Relaxed structures from a DFT study of SiH2(NMe2)2 adsorbed on bare NiSi(010), in the setting Pnma, whose b is the shortest axis

They can include metastable forms and reference structures, such as a clean host or a free molecule. Learned potentials proposed many of the starting structures, and made any amorphous part.

A slab (C4H14N2Ni40Si41), relaxed in r2SCAN+rVV10 with the first 32 atoms held:
101
Lattice="10.1792 0 0 0 11.0949 0 0 0 28" pbc="T T F"
Si 4.181 0.468 5
Si 9.271 0.468 5
Si 1.636 2.305 5
Si 6.726 2.305 5
Ni 5.048 3.819 5
Ni 10.138 3.819 5
Ni 2.503 4.502 5
Ni 7.593 4.502 5
Si 4.181 6.016 5
Si 9.271 6.016 5
Si 1.636 7.853 5
Si 6.726 7.853 5
Ni 5.048 9.367 5
Ni 10.138 9.367 5
Ni 2.503 10.049 5
Ni 7.593 10.049 5
Ni 2.586 1.046 6.674
Ni 7.676 1.046 6.674
Ni 0.041 1.728 6.674
Ni 5.131 1.728 6.674
Si 3.453 3.242 6.674
Si 8.543 3.242 6.674
Si 0.908 5.079 6.674
Si 5.998 5.079 6.674
Ni 2.586 6.593 6.674
Ni 7.676 6.593 6.674
Ni 0.041 7.276 6.674
Ni 5.131 7.276 6.674
Si 3.453 8.79 6.674
Si 8.543 8.79 6.674
Si 0.908 10.627 6.674
Si 5.998 10.627 6.674
Si 4.144 5.863 8.21
Si 9.28 5.862 8.21
Si 1.655 7.974 8.23
Si 6.735 8.025 8.189
Ni 10.116 9.445 8.332
Ni 5.016 9.468 8.347
Si 4.162 0.563 8.415
Si 9.267 0.559 8.417
Si 1.613 2.204 8.416
Si 6.708 2.222 8.414
Ni 5.019 3.739 8.388
Ni 10.12 3.73 8.372
Ni 2.455 4.399 8.389
Ni 7.568 4.417 8.356
Ni 2.483 10.124 8.372
Ni 7.575 10.149 8.373
Ni 7.679 6.631 9.645
Ni 5.133 7.276 9.603
Ni 0.045 7.265 9.653
Ni 2.587 6.591 9.763
Si 5.988 5.176 9.902
Si 3.433 8.729 9.931
Si 8.534 8.739 9.918
Si 0.875 5.147 9.962
Ni 2.528 1.053 10.221
Ni 7.633 1.108 10.224
Ni 5.078 1.693 10.227
Si 3.416 3.308 10.217
Si 8.61 3.34 10.186
Si 0.904 10.52 10.156
Si 6.029 10.559 10.161
Ni 10.162 1.655 10.263
Ni 7.565 4.921 11.513
Ni 5.015 8.929 11.534
Si 4.146 0.023 11.616
Si 6.671 2.742 11.616
Ni 4.97 4.175 11.557
Si 4.334 6.43 11.554
Si 9.289 6.482 11.574
Si 6.827 7.486 11.606
Ni 10.085 8.927 11.571
Ni 2.426 9.738 11.608
Ni 7.513 9.701 11.608
Si 9.205 0.027 11.653
Si 1.558 2.593 11.653
Si 1.744 7.551 11.651
Ni 10.111 4.243 11.777
Ni 2.432 5.04 11.783
H 9.813 3.863 13.301
H 2.751 4.888 13.348
H 3.884 2.9 13.543
N 1.794 2.526 13.575
Si 1.218 4.336 13.582
H 10.03 1.755 13.93
H 1.163 0.564 14.058
H 3.424 1.266 14.056
C 3.158 2.323 14.116
C 0.873 1.596 14.271
N 0.961 5.009 15.122
H 3.176 2.645 15.161
H 9.114 4.45 15.214
H 2.882 5.859 15.249
H 0.931 1.779 15.348
C 9.849 5.012 15.79
C 1.946 5.829 15.808
H 9.478 6.037 15.905
H 1.582 6.858 15.915
H 9.924 4.564 16.788
H 2.154 5.436 16.81

A slab (C4H14N2Ni40Si41), relaxed in r2SCAN+rVV10 with the first 32 atoms held:
101
Lattice="10.1792 0 0 0 11.0949 0 0 0 28" pbc="T T F"
Si 4.181 0.468 5
Si 9.271 0.468 5
Si 1.636 2.305 5
Si 6.726 2.305 5
Ni 5.048 3.819 5
Ni 10.138 3.819 5
Ni 2.503 4.502 5
Ni 7.593 4.502 5
Si 4.181 6.016 5
Si 9.271 6.016 5
Si 1.636 7.853 5
Si 6.726 7.853 5
Ni 5.048 9.367 5
Ni 10.138 9.367 5
Ni 2.503 10.049 5
Ni 7.593 10.049 5
Ni 2.586 1.046 6.674
Ni 7.676 1.046 6.674
Ni 0.041 1.728 6.674
Ni 5.131 1.728 6.674
Si 3.453 3.242 6.674
Si 8.543 3.242 6.674
Si 0.908 5.079 6.674
Si 5.998 5.079 6.674
Ni 2.586 6.593 6.674
Ni 7.676 6.593 6.674
Ni 0.041 7.276 6.674
Ni 5.131 7.276 6.674
Si 3.453 8.79 6.674
Si 8.543 8.79 6.674
Si 0.908 10.627 6.674
Si 5.998 10.627 6.674
Si 4.193 5.824 8.191
Si 9.247 5.86 8.198
Si 1.616 8.03 8.181
Si 6.743 8.012 8.208
Si 4.165 0.551 8.38
Si 1.613 2.206 8.416
Si 6.735 2.207 8.42
Ni 5.038 3.716 8.358
Ni 10.109 3.721 8.392
Ni 2.469 4.391 8.374
Ni 7.548 4.403 8.36
Ni 5.03 9.468 8.382
Ni 10.091 9.474 8.351
Ni 2.478 10.15 8.394
Ni 7.584 10.148 8.369
Si 9.266 0.594 8.452
Ni 2.578 6.608 9.569
Ni 5.148 7.227 9.612
Ni 0.023 7.264 9.638
Ni 7.656 6.601 9.678
Si 0.859 5.171 9.888
Si 3.436 8.668 9.882
Si 8.506 8.72 9.931
Si 5.951 5.088 9.995
Ni 5.116 1.686 10.113
Ni 2.551 1.093 10.209
Si 3.518 3.316 10.175
Si 8.558 3.304 10.163
Si 0.909 10.566 10.162
Si 6.069 10.561 10.191
Ni 7.652 1.105 10.268
Ni 0.018 1.667 10.335
Ni 2.455 4.972 11.432
Si 4.253 6.41 11.528
Ni 5.014 8.91 11.489
Ni 10.107 8.938 11.524
Si 4.111 11.079 11.506
Ni 10.096 4.139 11.579
Ni 7.573 4.892 11.551
Si 9.38 6.366 11.599
Si 1.705 7.418 11.562
Si 6.844 7.473 11.63
Ni 2.414 9.644 11.553
Ni 7.534 9.692 11.643
Si 9.237 0.027 11.718
Si 1.683 2.73 11.699
Si 6.8 2.697 11.799
Ni 4.969 4.089 11.823
H 4.429 0.89 12.881
Si 4.425 2.482 13.262
N 2.495 2.41 13.444
H 4.551 4.149 13.353
H 2.244 0.293 13.458
H 2.405 4.485 13.932
C 2.02 1.155 14.089
H 0.937 1.21 14.222
C 2.1 3.527 14.356
H 1.013 3.531 14.465
H 4.783 0.096 14.796
N 5.083 2.189 14.826
H 2.502 1.04 15.062
H 5.704 4.183 15.107
H 6.435 0.599 15.17
C 5.375 0.849 15.315
H 2.575 3.376 15.329
H 6.969 2.975 15.374
C 5.899 3.187 15.502
H 5.154 0.781 16.386
H 5.676 3.188 16.575

A slab (C4H14N2Ni40Si41), relaxed in rev-vdW-DF2 with the first 32 atoms held:
101
Lattice="10.2708 0 0 0 11.1947 0 0 0 28.252" pbc="T T F"
Si 4.219 0.472 5.045
Si 9.354 0.472 5.045
Si 1.651 2.326 5.045
Si 6.787 2.326 5.045
Ni 5.093 3.853 5.045
Ni 10.229 3.853 5.045
Ni 2.526 4.543 5.045
Ni 7.661 4.543 5.045
Si 4.219 6.07 5.045
Si 9.354 6.07 5.045
Si 1.651 7.924 5.045
Si 6.787 7.924 5.045
Ni 5.093 9.451 5.045
Ni 10.229 9.451 5.045
Ni 2.526 10.139 5.045
Ni 7.661 10.139 5.045
Ni 2.609 1.055 6.734
Ni 7.745 1.055 6.734
Ni 0.041 1.744 6.734
Ni 5.177 1.744 6.734
Si 3.484 3.271 6.734
Si 8.62 3.271 6.734
Si 0.916 5.125 6.734
Si 6.052 5.125 6.734
Ni 2.609 6.652 6.734
Ni 7.745 6.652 6.734
Ni 0.041 7.341 6.734
Ni 5.177 7.341 6.734
Si 3.484 8.869 6.734
Si 8.62 8.869 6.734
Si 0.916 10.723 6.734
Si 6.052 10.723 6.734
Si 4.17 5.929 8.292
Si 9.35 5.93 8.292
Si 1.659 8.032 8.312
Si 6.786 8.082 8.27
Ni 10.21 3.772 8.44
Ni 7.636 4.459 8.426
Ni 10.207 9.53 8.403
Ni 5.061 9.55 8.418
Ni 2.503 10.207 8.441
Ni 7.64 10.234 8.439
Si 4.185 0.566 8.484
Si 9.336 0.565 8.487
Si 1.612 2.224 8.485
Si 6.753 2.244 8.483
Ni 5.06 3.78 8.454
Ni 2.477 4.438 8.462
Ni 5.179 7.334 9.711
Ni 7.743 6.698 9.761
Ni 0.04 7.329 9.76
Ni 2.61 6.656 9.872
Si 0.89 5.189 10.046
Si 6.053 5.211 9.985
Si 3.474 8.812 10.011
Si 8.619 8.829 9.998
Si 0.916 10.614 10.238
Si 6.084 10.657 10.237
Ni 2.552 1.057 10.292
Ni 7.7 1.116 10.297
Ni 5.124 1.71 10.299
Ni 10.253 1.673 10.339
Si 3.459 3.341 10.299
Si 8.685 3.364 10.261
Ni 7.637 4.925 11.613
Ni 5.063 9.039 11.635
Si 4.182 0.048 11.717
Si 1.579 2.602 11.734
Si 6.731 2.73 11.731
Ni 5.028 4.194 11.655
Si 4.38 6.452 11.673
Si 9.375 6.502 11.691
Si 6.899 7.6 11.729
Ni 10.174 9.036 11.673
Ni 2.455 9.837 11.7
Ni 7.588 9.818 11.697
Si 9.286 0.059 11.76
Si 1.752 7.641 11.768
Ni 10.204 4.254 11.864
Ni 2.456 5.059 11.877
H 9.907 3.859 13.405
H 2.759 4.923 13.468
N 1.81 2.539 13.686
H 3.902 2.953 13.665
Si 1.22 4.36 13.69
H 10.132 1.751 14.025
H 3.468 1.281 14.124
H 1.191 0.56 14.158
C 3.18 2.339 14.222
C 0.891 1.597 14.374
N 0.942 5.053 15.231
H 3.197 2.625 15.287
H 9.166 4.527 15.276
H 2.885 5.871 15.379
H 0.938 1.775 15.462
C 9.905 5.076 15.875
C 1.935 5.858 15.93
H 9.547 6.116 15.988
H 1.586 6.902 16.034
H 9.95 4.619 16.88
H 2.127 5.46 16.943

A slab (C4H14N2Ni40Si41), relaxed in vdW-DF2 with the first 32 atoms held:
101
Lattice="10.5823 0 0 0 11.5342 0 0 0 29.1088" pbc="T T F"
Si 4.347 0.486 5.198
Si 9.638 0.486 5.198
Si 1.701 2.396 5.198
Si 6.992 2.396 5.198
Ni 5.248 3.97 5.198
Ni 10.54 3.97 5.198
Ni 2.602 4.68 5.198
Ni 7.894 4.68 5.198
Si 4.347 6.254 5.198
Si 9.638 6.254 5.198
Si 1.701 8.164 5.198
Si 6.992 8.164 5.198
Ni 5.248 9.738 5.198
Ni 10.54 9.738 5.198
Ni 2.602 10.447 5.198
Ni 7.894 10.447 5.198
Ni 2.688 1.087 6.938
Ni 7.98 1.087 6.938
Ni 0.043 1.796 6.938
Ni 5.334 1.796 6.938
Si 3.59 3.37 6.938
Si 8.881 3.37 6.938
Si 0.944 5.28 6.938
Si 6.236 5.28 6.938
Ni 2.688 6.854 6.938
Ni 7.98 6.854 6.938
Ni 0.043 7.564 6.938
Ni 5.334 7.564 6.938
Si 3.59 9.138 6.938
Si 8.881 9.138 6.938
Si 0.944 11.048 6.938
Si 6.236 11.048 6.938
Si 6.957 2.413 8.646
Si 4.276 6.204 8.622
Si 9.619 6.201 8.621
Si 1.678 8.19 8.642
Si 6.964 8.228 8.594
Si 4.304 0.485 8.656
Si 9.62 0.498 8.675
Si 1.655 2.384 8.671
Ni 5.238 3.988 8.663
Ni 10.551 3.979 8.667
Ni 2.586 4.616 8.699
Ni 7.904 4.639 8.663
Ni 5.245 9.787 8.659
Ni 10.546 9.782 8.654
Ni 2.605 10.426 8.668
Ni 7.901 10.449 8.655
Si 6.267 5.335 10.336
Ni 7.941 6.913 10.269
Ni 0.012 7.533 10.288
Ni 5.308 7.52 10.255
Si 8.898 9.095 10.349
Ni 2.651 1.119 10.449
Ni 7.951 1.16 10.404
Ni 5.301 1.755 10.406
Si 8.96 3.367 10.447
Si 0.935 5.333 10.413
Ni 2.653 6.886 10.4
Si 3.6 9.072 10.367
Si 0.962 11.047 10.42
Si 6.276 11.089 10.401
Ni 0.009 1.731 10.517
Si 3.592 3.346 10.478
Ni 5.248 4.052 11.895
Ni 7.885 4.729 11.889
Ni 5.25 9.682 11.885
Ni 10.5 9.691 11.931
Ni 7.848 10.343 11.924
Ni 2.583 10.372 11.921
Si 4.354 0.27 12
Si 1.673 2.507 12.045
Si 4.411 6.213 12.023
Si 9.543 6.344 12.048
Si 9.554 0.283 12.055
Si 6.975 2.567 12.064
Ni 2.56 4.722 12.074
Si 1.698 8.243 12.104
Si 7.002 8.182 12.059
Ni 10.528 4.161 12.157
H 10.222 3.709 13.707
H 2.579 4.898 13.836
N 1.814 2.436 14.121
Si 1.173 4.238 14.079
H 3.902 2.922 14.186
H 10.466 1.583 14.478
H 1.236 0.443 14.629
H 3.516 1.25 14.641
C 3.192 2.289 14.714
C 0.907 1.465 14.828
H 9.326 4.383 15.57
N 0.785 4.96 15.597
H 3.16 2.582 15.769
H 0.943 1.656 15.905
H 2.705 5.821 15.858
C 10.012 4.97 16.181
H 9.625 5.995 16.241
C 1.731 5.809 16.346
H 1.363 6.841 16.402
H 10.022 4.548 17.194
H 1.861 5.437 17.37
